Relaxed structures from a DFT study of acetylacetone (enol) adsorbed on hydroxylated β-Ga2O3(010), with 5.8 terminal OH and 5.8 bridging OH per nm²

They can include metastable forms and reference structures, such as a clean host or a free molecule. Learned potentials proposed many of the starting structures, and made any amorphous part.

A slab (C5Ga48H40O90), relaxed in r2SCAN+rVV10 with the first 64 atoms held:
183
Lattice="11.595 0 0 -2.9132 11.8541 0 0 0 33" pbc="T T F"
H 0.086 2.013 5
H 5.877 2.017 5.003
H 3.481 5.823 5.08
H 9.279 5.826 5.08
H 0.776 6.104 5.14
H 6.575 6.106 5.142
H 3.143 9.469 5.338
H 8.938 9.467 5.337
O 2.661 6.245 5.365
O 8.458 6.245 5.366
O -0.102 5.953 5.536
O 5.697 5.956 5.538
O 2.764 10.25 5.752
O 8.56 10.249 5.751
O -0.211 1.915 5.909
O 5.583 1.913 5.912
H -0.789 7.461 6.334
H 5.008 7.463 6.335
H 4.661 0.448 6.402
H 10.461 0.448 6.402
H -1.98 11.414 6.382
H 3.818 11.414 6.382
H 4.384 3.201 6.571
H 10.173 3.206 6.567
Ga 0.117 4.928 7.009
Ga 5.914 4.929 7.009
Ga 2.827 6.977 6.999
Ga 8.624 6.977 7
O 1.466 0.061 7.066
O 7.263 0.061 7.067
O -1.32 7.886 7.054
O 4.476 7.888 7.054
O 1.3 11.826 7.138
O 7.098 11.827 7.137
O 1.547 3.789 7.156
O 7.344 3.789 7.156
O 4.306 3.982 7.152
O 10.102 3.982 7.155
O 1.374 8.075 7.207
O 7.172 8.075 7.207
Ga 1.709 9.922 7.244
Ga 7.506 9.922 7.244
Ga 1.116 1.959 7.26
Ga 6.912 1.959 7.261
Ga 2.921 4.041 8.534
Ga 8.717 4.042 8.535
Ga 4.236 1.048 8.644
Ga 10.034 1.049 8.644
O 2.686 2.036 8.598
O 8.483 2.036 8.598
O 0.06 5.902 8.586
O 5.857 5.903 8.587
O 2.857 5.961 8.554
O 8.654 5.961 8.554
Ga -0.029 7.827 8.558
Ga 5.768 7.827 8.558
O 0.17 9.835 8.603
O 5.967 9.835 8.604
Ga -1.381 10.825 8.586
Ga 4.416 10.825 8.587
O 2.834 9.941 8.747
O 8.632 9.941 8.747
O 0.025 1.931 8.768
O 5.823 1.93 8.769
O 4.148 3.979 10.048
O 9.947 3.981 10.048
O -1.293 7.885 10.039
O 1.538 3.85 10.134
O 7.34 3.85 10.126
Ga -0.038 4.841 10.072
Ga 5.761 4.84 10.07
Ga 2.907 7.002 10.077
Ga 8.69 7.011 10.065
O 4.513 7.878 10.059
O 1.335 8.014 10.138
O 7.124 8.014 10.143
O 4.274 0.045 10.187
O 10.072 0.043 10.186
Ga 1.325 1.87 10.22
Ga 7.129 1.87 10.217
Ga 1.553 9.992 10.21
Ga 7.345 9.985 10.213
O -1.399 11.814 10.157
O 4.393 11.814 10.154
Ga -0.117 7.821 11.549
O 8.574 2.059 11.648
Ga 2.978 4.047 11.56
Ga 8.772 4.048 11.558
O 0.059 5.913 11.572
O 5.852 5.891 11.577
O 2.828 5.965 11.598
O 8.627 5.97 11.582
Ga 5.666 7.81 11.617
O 5.891 9.801 11.649
Ga 4.348 1.074 11.722
Ga 10.142 1.055 11.734
O 0.162 1.918 11.739
O 5.963 1.929 11.732
O 2.766 2.061 11.656
O 0.096 9.794 11.651
O 2.715 9.929 11.747
O 8.507 9.936 11.745
Ga -1.479 10.808 11.707
Ga 4.324 10.809 11.705
O 4.275 3.986 13.004
O 10.074 4.045 12.997
O -1.39 7.841 13.037
O 7.421 3.888 13.149
Ga 0.075 4.915 13.1
Ga 5.865 4.876 13.091
Ga 8.602 6.979 13.115
O 4.454 7.823 13.104
O 4.266 0.038 13.242
Ga 7.204 1.897 13.245
O 1.611 3.909 13.166
Ga 2.87 6.952 13.155
O 1.291 7.938 13.178
O 7.051 7.942 13.173
Ga 1.464 9.968 13.228
Ga 7.216 9.952 13.225
O 4.347 11.834 13.244
O 10.064 0.03 13.26
Ga 1.389 1.904 13.25
O -1.435 11.831 13.26
Ga 3.183 3.992 14.515
Ga 9.005 3.978 14.514
Ga -0.214 7.847 14.479
O 0.009 1.971 14.64
O 5.813 1.961 14.646
O 2.752 2.157 14.636
O 8.578 2.153 14.615
O 5.862 5.872 14.643
O 8.643 5.889 14.628
O 0.033 5.966 14.649
O 0.05 9.698 14.558
O 5.829 9.72 14.583
O 2.808 5.856 14.673
Ga 5.623 7.827 14.716
O 8.554 9.846 14.684
Ga 4.196 1.038 14.8
Ga 10.003 1.016 14.833
O 2.729 9.926 14.779
Ga -1.417 10.785 14.775
Ga 4.395 10.82 14.793
H 5.762 2.733 15.238
H -0.012 2.718 15.262
H -0.476 5.403 15.302
H 5.389 5.364 15.347
H 3.363 6.415 15.338
H 8.143 6.272 15.381
H 8.026 10.155 15.449
H 2.191 10.399 15.467
O 4.485 4.002 15.896
O 10.31 4.039 15.86
O 4.187 7.559 15.927
H 3.587 8.316 15.914
O 7.101 7.617 16.2
O 10.261 0.017 16.315
O -1.008 7.877 16.264
O 1.464 11.847 16.264
O 4.564 11.633 16.393
O -1.295 11.298 16.503
H 9.995 4.514 16.65
H -1.219 8.744 16.636
H 0.586 11.665 16.645
H 6.666 0.231 16.652
H -1.632 7.139 16.667
H 6.476 11.763 16.732
H 4.157 4.007 16.799
H -2.116 11.722 16.791
H 5.839 9.714 17.007
O 9.302 6.046 17.345
C 7.002 7.967 17.426
C 6.007 9.015 17.819
H 5.05 8.533 18.031
C 8.691 6.377 18.415
C 7.728 7.382 18.485
H 6.336 9.551 18.708
H 8.89 4.56 19.49
H 7.417 7.686 19.475
C 9.072 5.624 19.658
H 10.143 5.736 19.839
H 8.516 5.946 20.536
